Relaxed surfaces of CdV4O11 (C2/m)

Miller indices refer to the conventional cell with roughly a = 9.4 Å, b = 3.6 Å, c = 11.4 Å, beta = 98.5°. A slab's termination, or an adsorbate's site, needn't be the most stable one. Unless it was free, the lattice is the bulk crystal's, which may come from another functional.

A (101) slab (4 Cd, 44 O and 16 V atoms), relaxed in r2SCAN:
64
Lattice="3.5307 0 0 0 15.5489 0 0 0 27.1073" pbc="T T F"
O 0 12.899 7.375
O 1.765 10.94 7.526
O 1.765 4.593 7.728
O 0 6.529 7.701
V 0 11.06 8.027
O 0 15.495 8.086
O 0 2.728 8.186
V 0 4.495 8.241
O 0 9.122 8.218
Cd 1.765 1.46 8.433
V 0 13.943 8.704
V 0 7.621 8.924
O 1.765 13.784 9.234
O 1.765 7.394 9.532
O 0 11.532 9.536
O 0 4.88 9.823
O 1.765 0.764 10.555
O 0 14.123 10.751
O 1.765 9.878 10.864
O 0 7.703 11.019
V 1.765 13.946 11.339
V 1.765 7.542 11.545
O 1.765 3.121 11.714
O 1.765 12.33 11.9
Cd 0 4.48 12.004
V 1.765 1.466 12.065
O 1.765 5.992 12.155
V 1.765 10.559 12.305
O 0 1.348 12.593
O 1.765 14.857 12.674
O 0 10.531 12.837
O 1.765 8.508 12.956
O 0 3.792 14.152
O 1.765 1.769 14.27
O 0 12.992 14.433
O 1.765 10.952 14.514
V 0 1.741 14.802
O 0 6.308 14.953
V 0 10.834 15.042
Cd 1.765 7.82 15.103
O 0 15.518 15.207
O 0 9.179 15.393
V 0 4.758 15.562
V 0 13.903 15.768
O 1.765 4.597 16.089
O 0 2.422 16.244
O 1.765 13.726 16.356
O 0 11.536 16.553
O 1.765 7.42 17.285
O 1.765 0.768 17.572
O 0 4.906 17.575
O 0 14.065 17.873
V 1.765 4.679 18.183
V 1.765 13.905 18.404
Cd 0 10.84 18.675
O 1.765 3.178 18.89
V 1.765 7.805 18.867
O 1.765 9.572 18.922
O 1.765 12.354 19.021
V 1.765 1.24 19.08
O 1.765 5.77 19.406
O 0 7.707 19.379
O 0 1.36 19.581
O 1.765 14.95 19.732

A (100) slab (3 Cd, 33 O and 12 V atoms), relaxed in r2SCAN:
48
Lattice="3.5307 0 0 0 11.2774 0 0 0 30.505" pbc="T T F"
O 0 2.762 7.253
V 0 2.855 8.816
O 1.765 8.584 8.75
O 1.765 2.421 9.229
O 0 4.539 9.291
O 1.765 10.931 10.111
V 1.765 9.185 10.199
Cd 1.765 5.1 10.475
O 0 1.606 10.61
O 0 8.848 10.669
V 1.765 1.225 10.971
O 0 6.073 11.621
O 1.765 3.325 11.863
O 1.765 8.024 11.897
V 0 7.624 12.262
O 1.765 0.897 12.546
O 0 9.824 13.107
V 1.765 3.114 13.529
O 0 2.674 13.855
O 0 7.453 13.942
O 1.765 4.68 14.133
V 0 9.618 14.692
O 1.765 9.216 15.105
O 0 0 15.252
Cd 0 5.639 15.252
O 1.765 2.061 15.4
V 0 1.659 15.813
O 1.765 6.597 16.372
O 0 3.825 16.563
O 0 8.603 16.65
V 1.765 8.163 16.976
O 0 1.454 17.398
O 1.765 10.38 17.959
V 0 3.654 18.243
O 1.765 3.254 18.608
O 1.765 7.952 18.642
O 0 5.204 18.884
V 1.765 10.052 19.534
O 0 2.429 19.836
O 0 9.672 19.895
Cd 1.765 6.177 20.03
V 1.765 2.092 20.306
O 1.765 0.346 20.394
O 0 6.738 21.214
O 1.765 8.857 21.276
V 0 8.422 21.689
O 1.765 2.694 21.755
O 0 8.515 23.252

A (201) slab (3 Cd, 33 O and 12 V atoms), relaxed in r2SCAN with the first 20 atoms held:
48
Lattice="3.5307 0 0 -1.7653 12.7516 0 0 0 28.566" pbc="T T F"
V 0 8.744 11.576
O 0 10.505 11.554
O 0 6.481 11.727
O 1.765 8.514 12.108
O 1.765 3.949 12.918
V 1.765 2.273 12.998
O 0 12.668 13.083
O 0 2.009 13.455
Cd 0 5.253 13.605
O 0 8.496 13.755
O 1.765 10.588 14.127
V 1.765 8.232 14.212
O 1.765 6.557 14.292
O 1.765 1.992 15.102
O 0 4.025 15.483
V 0 1.761 15.634
O 0 0 15.656
V 1.765 10.99 15.678
O 1.765 8.727 15.828
O 0 10.76 16.21
O 1.765 12.327 7.462
O 0 1.947 8.732
V 0 0.211 8.898
O 0 12.642 9.43
Cd 1.765 3.055 9.508
O 1.765 6.359 9.569
O 0 4.454 9.941
O 0 8.329 10.009
V 0 6.153 10.085
O 1.765 12.464 11.023
O 1.765 1.795 11.388
V 0 12.289 11.519
V 0 4.499 17.12
O 0 6.202 17.146
O 0 2.154 17.184
O 1.765 4.262 17.57
Cd 1.765 7.536 17.688
O 1.765 10.662 17.843
O 1.765 0.11 18.196
V 0 10.418 18.328
O 0 8.708 18.438
O 0 4.014 19.053
V 1.765 3.701 19.62
V 1.765 0.245 19.785
O 0 10.955 19.889
O 1.765 2.062 20.122
O 0 0.118 20.288
O 1.765 4.615 20.898
